Computed properties of LaNb2Si2C (P4/mmm)

LaNb2Si2C was built from LaW2Si2C (P4/mmm; itself a constructed crystal) by replacing W by Nb.

How was it computed?
Structure relaxed by r2SCAN in the program VASP. Also run on that structure: the hybrid HSE06 (VASP). Relaxed separately: PBEsol (VASP) and the machine-learned potential MACE-MPA-0.

Computing times, on virtual CPUs of a shared Intel Xeon server
Method | k-points | One run
r2SCAN (VASP) | 9×9×7 | not given
r2SCAN (GPAW) | 9×9×7 | 9.2 min on 2 CPUs
PBEsol (VASP) | 9×9×7 | not given
r2SCAN+rVV10 (VASP) | 9×9×7 | not given
HSE06 (VASP) | 8×8×6 | not given
MACE-MPA-0 | n/a | under 1 s on 1 CPU
PBEsol+DMFT (w2dynamics) | 10×10×8 | not given
One run is the wall time to compute the 6-atom cell from scratch, at fixed geometry with those k-points, plus any analysis of its bands, orbitals and charges, which differs between methods. HSE06 (VASP) takes its exact exchange from every second k-point along each axis. DMFT's k-points and times are for primitive cells, which can have fewer atoms, and one run covers its bands and all the iterations of its loop.

The formation energy's elemental references include diamond-cubic C. HSE06 tends to make a metal's bands too wide and its moments too large, so a GGA is often nearer to measurement. The density of states is a broadened average over interpolated bands, and can be 20% or more from the value at the Fermi level itself.

Where are the atoms?
The crystal is tetragonal (P4/mmm). Its primitive cell in extended XYZ format, in Å:
6
Lattice="4.3126 0 0 0 4.3126 0 0 0 5.7255" pbc="T T T"
C 0 0 2.863
Si 2.156 2.156 1.209
Si 2.156 2.156 4.516
La 0 0 0
Nb 0 2.156 2.863
Nb 2.156 0 2.863

What does the calculation predict?
Formation energy (eV/atom): r2SCAN gives −0.693, PBEsol gives −0.661, MACE-MPA-0 gives −0.678
Volume per atom (Å³): r2SCAN gives 17.75, PBEsol gives 17.30, MACE-MPA-0 gives 17.68
Bulk modulus (GPa): MACE-MPA-0 gives 150
Density of states at E_F (states/eV per atom): r2SCAN gives 0.53, HSE06 gives 0.39, PBEsol gives 0.52

It has no band gap in r2SCAN, and the states at the Fermi level are mainly Nb d. It has none in HSE06 either. Dynamical mean-field theory (PBEsol+DMFT in w2dynamics; U = 3 eV and J = 0.48 eV on Nb d; no 4f states) describes the paramagnet at 600 K. Such results depend on U and J. The paramagnet is a Fermi liquid. It has a mass enhancement of 1.1 and no large unscreened d moment.

What is known of its stability?
At 0 K, MACE-MPA-0 finds a vibration that is very soft or unstable.